Relaxed surfaces of Ta5Ga2Sn (Fmmm)

Miller indices refer to the conventional cell with roughly a = 5.2 Å, b = 14.7 Å, c = 14.9 Å. A slab's termination, or an adsorbate's site, needn't be the most stable one. Unless it was free, the lattice is the bulk crystal's, which may come from another functional.

A (011) slab (8 Ga, 4 Sn and 20 Ta atoms), relaxed in RPBE:
32
Lattice="5.2184 0 0 0 10.5055 0 0 0 26.0869" pbc="T T F"
Ta 0 4.56 7.865
Ta 2.609 6.058 7.883
Sn 0 7.483 8.435
Ga 2.609 3.401 8.567
Ta 0 2.561 9.711
Ta 2.609 8.083 9.819
Ga 1.31 0.072 10.094
Ga 3.908 0.072 10.094
Ta 1.316 5.355 10.342
Ta 3.902 5.355 10.342
Ta 2.609 2.403 11.111
Ta 0 8.32 11.275
Ga 2.609 6.94 12.212
Sn 0 3.646 12.278
Ta 0 0.764 12.545
Ta 2.609 9.668 12.512
Ta 2.609 4.585 13.542
Ta 0 6.186 13.575
Sn 2.609 1.702 13.809
Ga 0 8.914 13.875
Ta 2.609 7.535 14.811
Ta 0 2.946 14.976
Ta 1.293 10.5 15.745
Ta 3.926 10.5 15.745
Ga 1.299 5.277 15.993
Ga 3.919 5.277 15.993
Ta 0 7.771 16.268
Ta 2.609 2.787 16.376
Ga 0 1.948 17.52
Sn 2.609 8.371 17.652
Ta 2.609 0.789 18.221
Ta 0 9.796 18.204

A (011) slab with H added as an adsorbate (16 Ga, 1 H, 8 Sn and 40 Ta atoms), relaxed in RPBE with the first 32 atoms held:
65
Lattice="10.4368 0 0 0 10.5055 0 0 0 26.0869" pbc="T T F"
Ta 0 4.56 6.615
Ta 5.218 4.56 6.615
Ta 2.609 6.058 6.633
Ta 7.828 6.058 6.633
Sn 0 7.483 7.185
Sn 5.218 7.483 7.185
Ga 2.609 3.401 7.317
Ga 7.828 3.401 7.317
Ta 0 2.561 8.461
Ta 5.218 2.561 8.461
Ta 2.609 8.083 8.569
Ta 7.828 8.083 8.569
Ga 1.31 0.072 8.844
Ga 3.908 0.072 8.844
Ga 6.528 0.072 8.844
Ga 9.127 0.072 8.844
Ta 1.316 5.355 9.092
Ta 3.902 5.355 9.092
Ta 6.535 5.355 9.092
Ta 9.12 5.355 9.092
Ta 2.609 2.403 9.861
Ta 7.828 2.403 9.861
Ta 0 8.32 10.025
Ta 5.218 8.32 10.025
Sn 0 3.646 11.028
Sn 5.218 3.646 11.028
Ga 2.609 6.94 10.962
Ga 7.828 6.94 10.962
Ta 0 0.764 11.295
Ta 5.218 0.764 11.295
Ta 2.609 9.668 11.262
Ta 7.828 9.668 11.262
Ta 2.61 4.585 12.287
Ta 7.832 4.587 12.282
Ta 0.005 6.183 12.323
Ta 5.222 6.187 12.325
Sn 2.602 1.7 12.567
Sn 7.826 1.708 12.555
Ga 0.014 8.915 12.629
Ga 5.22 8.913 12.621
Ta 2.611 7.526 13.563
Ta 7.847 7.536 13.562
Ta 5.205 2.941 13.728
Ta 0.006 2.963 13.726
Ta 9.155 0.013 14.478
Ta 1.294 10.491 14.527
Ta 3.924 10.487 14.489
Ta 6.52 10.495 14.485
Ga 1.305 5.277 14.741
Ga 3.925 5.269 14.74
Ga 6.523 5.272 14.726
Ga 9.138 5.283 14.738
Ta 0.014 7.769 15.021
Ta 5.235 7.763 15.011
Ta 2.613 2.795 15.136
Ta 7.835 2.794 15.122
Ga 0.001 1.964 16.243
Ga 5.209 1.928 16.269
Sn 2.615 8.349 16.395
Sn 7.864 8.405 16.401
Ta 5.203 9.77 16.924
Ta 2.668 0.727 17.036
Ta 7.915 0.808 16.962
Ta 10.431 9.859 17.039
H 1.3 0.094 18.265
